Relaxed point defects in Zn2SbN3 (Cmc21)

Each is one defect in a periodic cell, named by the atoms that it adds and removes. Nearby atoms may have rearranged, and its site needn't be the most stable one. Unless it was free, the lattice is the bulk crystal's, which may come from another functional.

Zn in place of one N atom (N35Sb12Zn25, charge +2, atomic moments summing to 0.8 μB), loosely relaxed in r2SCAN:
72
Lattice="9.9825 0 0 0 0 -10.7917 4.9912 8.6258 -5.3959" pbc="T T T"
N 4.993 7.674 -14.249
N 8.328 7.664 -14.13
N 11.641 7.665 -14.128
Zn 6.701 6.679 -13.453
Zn 13.271 6.68 -13.453
Sb 9.984 6.833 -13.48
N 4.988 3.786 -11.492
N 9.98 6.689 -11.452
N 8.329 3.893 -11.439
N 11.644 3.898 -11.435
N 6.592 6.739 -11.444
N 13.366 6.749 -11.443
Zn 1.749 1.972 -10.888
Zn 8.233 1.974 -10.884
Sb 4.991 1.855 -10.818
Sb 9.983 4.747 -10.819
Zn 3.306 4.857 -10.762
Zn 6.677 4.851 -10.763
Sb 4.993 7.744 -10.819
Zn 8.233 7.654 -10.776
Zn 11.727 7.663 -10.776
N 1.685 1.932 -8.888
N 8.303 1.926 -8.887
N 4.995 1.964 -8.782
N 9.985 4.839 -8.773
N 8.336 7.662 -8.758
N 11.632 7.665 -8.758
N 3.347 4.786 -8.74
N 6.641 4.779 -8.742
N 4.995 7.674 -8.731
Sb 9.986 1.015 -8.378
Sb 9.985 6.783 -8.153
Zn 3.249 0.952 -8.124
Zn 6.74 0.951 -8.12
Zn 8.26 3.798 -8.149
Zn 11.712 3.801 -8.147
Sb 4.994 3.899 -8.144
Zn 6.725 6.673 -8.088
Zn 13.245 6.679 -8.085
Zn 9.973 2.254 -6.226
N 3.337 0.948 -6.082
N 6.639 0.955 -6.08
N 4.985 3.763 -6.099
N 6.666 6.67 -6.062
N 9.98 6.703 -6.101
N 13.288 6.668 -6.058
N 8.453 3.734 -6.041
N 11.504 3.723 -6.045
Sb 4.986 1.824 -5.464
Sb 4.989 7.532 -5.487
Zn 3.298 4.793 -5.386
Zn 6.675 4.794 -5.387
Sb 9.982 4.852 -5.358
Zn 8.237 7.703 -5.35
Zn 11.719 7.709 -5.348
Zn 2.106 2.024 -5.06
Zn 7.859 2.039 -5.055
N 4.992 1.952 -3.422
N 3.348 4.773 -3.377
N 6.641 4.771 -3.375
N 9.988 4.885 -3.351
N 1.653 1.928 -3.208
N 8.338 1.928 -3.211
Sb 9.985 0.973 -2.7
Sb 4.994 3.888 -2.737
Zn 3.317 0.893 -2.632
Zn 6.671 0.897 -2.634
Zn 8.27 3.872 -2.634
Zn 11.705 3.873 -2.632
N 9.981 0.867 -0.685
N 6.619 0.953 -0.65
N 3.363 0.949 -0.647

Zn in place of one Sb atom (N36Sb11Zn25, charge -3), loosely relaxed in r2SCAN:
72
Lattice="9.9825 0 0 0 0 -10.7917 4.9912 8.6258 -5.3959" pbc="T T T"
N 4.992 7.672 -14.159
N 8.345 7.648 -14.141
N 11.625 7.645 -14.14
Zn 6.655 6.737 -13.483
Zn 13.315 6.735 -13.483
Sb 9.985 6.772 -13.521
N 4.991 3.776 -11.478
N 8.333 3.848 -11.451
N 11.631 3.844 -11.451
N 9.981 6.649 -11.478
N 6.623 6.711 -11.444
N 13.337 6.711 -11.441
Sb 4.99 7.677 -10.868
Sb 4.99 1.835 -10.814
Sb 9.983 4.706 -10.816
Zn 3.271 4.828 -10.756
Zn 6.712 4.831 -10.755
Zn 8.245 7.683 -10.779
Zn 11.715 7.683 -10.778
Zn 1.703 1.928 -10.679
Zn 8.276 1.93 -10.681
N 8.333 1.904 -8.75
N 4.996 1.958 -8.784
N 9.991 4.848 -8.784
N 4.996 7.707 -8.79
N 1.656 1.908 -8.748
N 3.355 4.8 -8.731
N 6.643 4.8 -8.73
N 8.342 7.661 -8.748
N 11.634 7.662 -8.745
Zn 3.181 0.942 -8.086
Zn 6.81 0.943 -8.085
Zn 9.989 1.053 -8.121
Zn 8.268 3.706 -8.082
Zn 11.708 3.711 -8.083
Sb 4.999 3.891 -8.142
Zn 6.691 6.694 -8.059
Zn 13.285 6.693 -8.058
Sb 9.988 6.771 -8.135
N 4.991 3.778 -6.095
N 9.98 6.656 -6.094
N 9.976 0.937 -6.039
N 3.343 0.955 -6.042
N 6.63 0.953 -6.04
N 8.322 3.855 -6.037
N 11.64 3.852 -6.037
N 6.617 6.732 -6.049
N 13.342 6.73 -6.047
Sb 4.988 1.839 -5.445
Zn 1.657 1.905 -5.425
Zn 8.314 1.907 -5.424
Sb 9.982 4.714 -5.441
Zn 3.274 4.837 -5.371
Zn 6.707 4.841 -5.37
Zn 8.244 7.694 -5.373
Zn 11.714 7.694 -5.372
Sb 4.989 7.629 -5.336
N 1.648 1.91 -3.356
N 8.342 1.911 -3.356
N 4.995 1.971 -3.398
N 9.986 4.834 -3.395
N 3.344 4.776 -3.341
N 6.645 4.777 -3.341
Zn 3.269 0.94 -2.683
Zn 6.722 0.943 -2.681
Sb 9.986 1.012 -2.734
Zn 8.269 3.796 -2.676
Zn 11.703 3.797 -2.675
Sb 4.995 3.906 -2.728
N 9.981 0.908 -0.707
N 3.349 0.963 -0.67
N 6.63 0.963 -0.669

Zn in place of one Sb atom (N36Sb11Zn25, charge -2, atomic moments summing to 0.8 μB), relaxed in r2SCAN:
72
Lattice="9.9825 0 0 0 0 -10.7917 4.9912 8.6258 -5.3959" pbc="T T T"
N 5.002 7.674 -14.161
N 8.339 7.655 -14.142
N 11.639 7.657 -14.143
Zn 6.663 6.719 -13.478
Zn 13.316 6.722 -13.479
Sb 9.989 6.789 -13.523
N 4.99 3.774 -11.48
N 8.337 3.846 -11.45
N 9.984 6.661 -11.481
N 11.628 3.841 -11.445
N 6.629 6.708 -11.441
N 13.339 6.71 -11.441
Sb 4.994 7.666 -10.859
Sb 4.989 1.839 -10.815
Sb 9.983 4.719 -10.822
Zn 3.27 4.825 -10.765
Zn 6.711 4.824 -10.764
Zn 8.246 7.687 -10.776
Zn 11.72 7.689 -10.778
Zn 1.677 1.92 -10.713
Zn 8.29 1.928 -10.712
N 1.613 1.929 -8.763
N 4.991 1.949 -8.773
N 8.381 1.928 -8.767
N 9.985 4.855 -8.785
N 4.995 7.697 -8.788
N 3.339 4.78 -8.734
N 6.64 4.787 -8.734
N 8.338 7.665 -8.746
N 11.635 7.666 -8.747
Zn 3.163 0.929 -8.075
Zn 6.826 0.934 -8.075
Zn 9.97 0.979 -8.081
Zn 8.279 3.741 -8.082
Zn 11.682 3.744 -8.076
Sb 4.993 3.895 -8.131
Zn 6.695 6.689 -8.06
Zn 13.277 6.689 -8.062
Sb 9.987 6.781 -8.133
N 4.989 3.78 -6.089
N 9.981 6.664 -6.093
N 13.34 6.724 -6.05
N 9.984 0.928 -6.047
N 3.34 0.961 -6.047
N 6.643 0.964 -6.049
N 8.328 3.854 -6.04
N 11.633 3.851 -6.039
N 6.622 6.725 -6.05
Sb 4.991 1.84 -5.446
Zn 1.659 1.913 -5.411
Zn 8.324 1.915 -5.413
Sb 9.981 4.723 -5.437
Zn 3.269 4.833 -5.369
Zn 6.71 4.835 -5.37
Zn 8.245 7.688 -5.374
Zn 11.716 7.691 -5.377
Sb 4.99 7.614 -5.346
N 1.647 1.912 -3.351
N 8.346 1.913 -3.354
N 4.995 1.963 -3.398
N 9.989 4.851 -3.391
N 3.345 4.776 -3.343
N 6.646 4.773 -3.343
Zn 3.267 0.942 -2.677
Zn 6.726 0.945 -2.678
Sb 9.986 1.005 -2.739
Zn 8.272 3.801 -2.677
Zn 11.702 3.801 -2.674
Sb 4.995 3.903 -2.733
N 9.979 0.901 -0.708
N 3.34 0.968 -0.653
N 6.636 0.968 -0.657

Sb in place of one Zn atom (N36Sb13Zn23, charge +3), loosely relaxed in r2SCAN:
72
Lattice="9.9825 0 0 0 0 -10.7917 4.9912 8.6258 -5.3959" pbc="T T T"
N 5.014 7.705 -14.16
N 8.351 7.673 -14.142
N 11.644 7.676 -14.137
Zn 13.246 6.68 -13.452
Sb 10.004 6.783 -13.534
Zn 6.745 6.675 -13.447
N 4.973 3.79 -11.491
N 8.326 3.822 -11.452
N 10.01 6.654 -11.491
N 11.608 3.824 -11.426
N 6.661 6.709 -11.436
N 13.328 6.719 -11.44
Sb 1.694 1.931 -10.791
Sb 5.069 1.897 -10.793
Zn 8.21 1.955 -10.752
Zn 6.697 4.822 -10.765
Sb 9.899 4.775 -10.794
Sb 5.009 7.58 -10.831
Zn 8.267 7.698 -10.757
Zn 11.714 7.703 -10.756
Zn 3.33 4.86 -10.747
N 1.637 1.9 -8.78
N 8.339 1.923 -8.751
N 4.986 1.976 -8.775
N 9.993 4.839 -8.774
N 5.008 7.709 -8.785
N 3.352 4.778 -8.748
N 6.643 4.784 -8.749
N 8.352 7.652 -8.732
N 11.641 7.661 -8.742
Sb 9.917 0.984 -8.087
Sb 5.004 3.918 -8.104
Zn 6.727 6.676 -8.074
Zn 13.261 6.689 -8.083
Sb 10.004 6.786 -8.112
Zn 3.341 0.904 -8.02
Zn 6.706 0.935 -8.048
Zn 8.258 3.818 -8.049
Zn 11.712 3.883 -8.03
N 10.001 0.909 -6.076
N 4.99 3.793 -6.073
N 6.653 6.713 -6.051
N 9.986 6.663 -6.075
N 13.324 6.727 -6.061
N 3.348 0.97 -6.032
N 6.642 0.964 -6.041
N 8.338 3.835 -6.042
N 11.627 3.833 -6.04
Zn 1.74 1.949 -5.362
Sb 5.004 1.855 -5.427
Zn 8.248 1.949 -5.371
Sb 9.976 4.721 -5.429
Zn 3.272 4.809 -5.377
Zn 6.72 4.798 -5.372
Sb 4.996 7.514 -5.396
Zn 8.288 7.603 -5.35
Zn 11.701 7.674 -5.356
N 4.991 1.968 -3.383
N 3.353 4.8 -3.35
N 6.645 4.796 -3.353
N 9.991 4.842 -3.383
N 1.659 1.919 -3.303
N 8.326 1.921 -3.341
Zn 3.305 0.921 -2.767
Sb 9.969 1.02 -2.809
Zn 11.703 3.845 -2.767
Zn 6.701 0.929 -2.697
Zn 8.265 3.823 -2.688
Sb 5.002 3.911 -2.747
N 6.628 0.94 -0.667
N 10.038 0.909 -0.687
N 3.339 0.996 -0.634

Sb in place of one Zn atom (N36Sb13Zn23, charge +1), loosely relaxed in r2SCAN:
72
Lattice="9.9825 0 0 0 0 -10.7917 4.9912 8.6258 -5.3959" pbc="T T T"
N 4.998 7.714 -14.163
N 8.345 7.674 -14.144
N 11.644 7.672 -14.141
Zn 6.725 6.685 -13.458
Zn 13.25 6.676 -13.454
Sb 9.996 6.791 -13.531
N 4.998 3.779 -11.48
N 11.629 3.933 -11.457
N 9.974 6.705 -11.49
N 8.347 3.843 -11.441
N 6.643 6.71 -11.445
N 13.321 6.712 -11.441
Sb 1.708 1.934 -10.8
Sb 5.097 1.861 -10.811
Zn 8.266 1.958 -10.752
Zn 6.711 4.825 -10.767
Sb 9.937 4.804 -10.809
Sb 4.994 7.579 -10.825
Zn 8.247 7.702 -10.762
Zn 11.708 7.699 -10.762
Zn 3.335 4.852 -10.746
N 5.007 1.968 -8.78
N 10.001 4.855 -8.776
N 4.99 7.688 -8.786
N 1.654 1.918 -8.681
N 8.357 1.92 -8.743
N 3.36 4.774 -8.742
N 6.647 4.785 -8.748
N 8.337 7.649 -8.74
N 11.636 7.662 -8.742
Zn 6.726 0.936 -8.059
Sb 9.952 1.001 -8.07
Zn 8.273 3.822 -8.067
Sb 5.01 3.905 -8.11
Zn 6.711 6.679 -8.062
Zn 13.252 6.678 -8.069
Sb 9.99 6.793 -8.11
Zn 3.333 0.915 -8.019
Zn 11.713 3.872 -8.025
N 4.994 3.782 -6.076
N 8.332 3.848 -6.055
N 9.982 6.661 -6.076
N 13.3 6.668 -6.051
N 9.979 0.904 -6.045
N 3.345 0.976 -6.02
N 6.643 0.962 -6.049
N 11.618 3.828 -6.032
N 6.631 6.716 -6.041
Sb 5.006 1.847 -5.426
Zn 1.722 1.941 -5.357
Zn 8.249 1.958 -5.382
Sb 9.974 4.723 -5.43
Zn 3.27 4.783 -5.363
Zn 6.713 4.809 -5.371
Sb 4.956 7.527 -5.413
Zn 8.275 7.634 -5.36
Zn 11.707 7.677 -5.365
N 8.322 1.938 -3.369
N 5 1.964 -3.385
N 9.985 4.851 -3.388
N 1.635 1.903 -3.313
N 3.359 4.783 -3.342
N 6.645 4.795 -3.348
Zn 3.296 0.925 -2.753
Sb 9.939 1 -2.797
Zn 6.721 0.933 -2.69
Zn 8.271 3.825 -2.679
Zn 11.693 3.835 -2.746
Sb 5.007 3.9 -2.733
N 9.917 0.844 -0.736
N 3.441 0.948 -0.68
N 6.695 0.947 -0.667
